Relaxed structures: Pd(111) on SrO(001) (rock salt structure)

The metal film is strained to fit the substrate, and the learned potential PET-MAD placed it. DFT then relaxed the substrate's upper half and the film's two nearest planes, with the rest of the film rigid.

The substrate's slab alone (24 O and 24 Sr atoms), relaxed in r2SCAN+rVV10:
48
Lattice="3.6347 7.2695 0 -7.2695 7.2695 0 0 0 28.3238" pbc="T T F"
Sr 0 -0.001 5.5
Sr -3.635 3.634 5.5
Sr 0 3.634 5.5
Sr -3.635 7.269 5.5
Sr 0 7.269 5.5
Sr -3.635 10.903 5.5
O -1.817 1.817 5.555
O -5.452 5.451 5.555
O -1.817 5.451 5.555
O 1.817 5.451 5.555
O -5.452 9.086 5.555
O -1.817 9.086 5.555
O 0 0 8.036
Sr -1.817 1.817 8.036
O -3.635 3.635 8.036
O 0 3.635 8.036
Sr -5.452 5.452 8.036
Sr -1.817 5.452 8.036
Sr 1.817 5.452 8.036
O -3.635 7.27 8.036
O 0 7.27 8.036
Sr -5.452 9.087 8.036
Sr -1.817 9.087 8.036
O -3.635 10.904 8.036
Sr 0 0 10.616
O -1.817 1.817 10.644
Sr -3.635 3.635 10.616
Sr 0 3.634 10.616
O -5.452 5.452 10.644
O -1.817 5.452 10.644
O 1.817 5.452 10.644
Sr -3.635 7.269 10.616
Sr 0 7.269 10.616
O -5.452 9.086 10.644
O -1.817 9.086 10.644
Sr -3.635 10.904 10.616
O 0 0 13.1
O -3.635 3.634 13.1
O 0 3.634 13.1
O -3.635 7.269 13.1
O 0 7.269 13.1
O -3.635 10.904 13.1
Sr -1.818 1.817 13.16
Sr -5.452 5.452 13.16
Sr -1.817 5.452 13.16
Sr 1.817 5.452 13.16
Sr -5.452 9.087 13.16
Sr -1.818 9.087 13.16

The strained film alone (48 Pd atoms), relaxed in r2SCAN+rVV10:
48
Lattice="3.6347 7.2695 0 -7.2695 7.2695 0 0 0 28.3238" pbc="T T F"
Pd -1.58 2.122 15.446
Pd -3.095 4.545 15.446
Pd -0.368 4.545 15.446
Pd -4.609 6.968 15.446
Pd -1.883 6.968 15.446
Pd 0.843 6.968 15.446
Pd -6.123 9.391 15.446
Pd -3.397 9.391 15.446
Pd -0.671 9.391 15.446
Pd -4.912 11.814 15.446
Pd -2.186 11.814 15.446
Pd -3.7 14.237 15.446
Pd -0.276 1.26 17.703
Pd -1.79 3.684 17.703
Pd 0.936 3.684 17.703
Pd -6.031 6.107 17.703
Pd -3.305 6.107 17.703
Pd -0.579 6.107 17.703
Pd 2.147 6.107 17.703
Pd -4.819 8.53 17.703
Pd -2.093 8.53 17.703
Pd 0.633 8.53 17.703
Pd -3.607 10.953 17.703
Pd -0.881 10.953 17.703
Pd -0.469 2.828 19.925
Pd -4.709 5.251 19.925
Pd -1.983 5.252 19.925
Pd 0.743 5.251 19.925
Pd -6.224 7.675 19.925
Pd -3.498 7.675 19.925
Pd -0.772 7.675 19.925
Pd 1.954 7.675 19.925
Pd -5.012 10.098 19.925
Pd -2.286 10.098 19.925
Pd 0.44 10.098 19.925
Pd -3.801 12.521 19.925
Pd -1.781 2.021 22.171
Pd 0.945 2.021 22.171
Pd -3.296 4.444 22.171
Pd -0.57 4.444 22.171
Pd 2.156 4.444 22.171
Pd -4.81 6.867 22.171
Pd -2.084 6.867 22.171
Pd 0.642 6.867 22.171
Pd 3.368 6.867 22.171
Pd -3.599 9.29 22.171
Pd -0.873 9.29 22.171
Pd -2.387 11.713 22.171
